Relaxed structures from a DFT study of the etch step HF(g) → F (on 1 Ir) + H (on 1 Ir) (HF breaking its H-F bond) on bare Ir(111)

They can include metastable forms and reference structures, such as a clean host or a free molecule. Learned potentials proposed many of the starting structures, and made any amorphous part.

A slab (FHIr64), relaxed in r2SCAN+rVV10 with the first 32 atoms held:
66
Lattice="10.8437 0 0 -5.4218 9.3909 0 0 0 22.5" pbc="T T F"
Ir 0 1.565 6
Ir 2.711 1.565 6
Ir 5.422 1.565 6
Ir 8.133 1.565 6
Ir -1.355 3.913 6
Ir 1.355 3.913 6
Ir 4.066 3.913 6
Ir 6.777 3.913 6
Ir -2.711 6.261 6
Ir 0 6.261 6
Ir 2.711 6.261 6
Ir 5.422 6.261 6
Ir -4.066 8.608 6
Ir -1.355 8.608 6
Ir 1.355 8.608 6
Ir 4.066 8.608 6
Ir 1.355 0.783 8.213
Ir 4.066 0.783 8.213
Ir 6.777 0.783 8.213
Ir 9.488 0.783 8.213
Ir 0 3.13 8.213
Ir 2.711 3.13 8.213
Ir 5.422 3.13 8.213
Ir 8.133 3.13 8.213
Ir -1.356 5.478 8.213
Ir 1.355 5.478 8.213
Ir 4.066 5.478 8.213
Ir 6.777 5.478 8.213
Ir -2.711 7.826 8.213
Ir 0 7.826 8.213
Ir 2.711 7.826 8.213
Ir 5.422 7.826 8.213
Ir -0.002 0.001 10.393
Ir 2.708 0.001 10.392
Ir 5.42 0.001 10.392
Ir 8.13 0.001 10.394
Ir 1.353 2.349 10.393
Ir 4.064 2.349 10.393
Ir 6.774 2.349 10.393
Ir 9.486 2.35 10.394
Ir -0.003 4.696 10.392
Ir 2.709 4.697 10.392
Ir 5.42 4.697 10.392
Ir 8.131 4.697 10.391
Ir -4.069 7.045 10.392
Ir -1.358 7.044 10.395
Ir 1.353 7.045 10.391
Ir 4.064 7.045 10.393
Ir 0 1.565 12.569
Ir 2.712 1.565 12.568
Ir 5.422 1.564 12.569
Ir 8.133 1.565 12.569
Ir -1.355 3.911 12.569
Ir 1.357 3.913 12.568
Ir 4.067 3.912 12.568
Ir 6.778 3.913 12.568
Ir -2.713 6.258 12.571
Ir 0.004 6.258 12.57
Ir 2.712 6.26 12.568
Ir 5.423 6.261 12.568
Ir -4.067 8.608 12.569
Ir -1.354 8.611 12.571
Ir 1.357 8.608 12.569
Ir 4.067 8.608 12.569
H -1.353 7.046 14.8
F -1.357 7.065 15.734
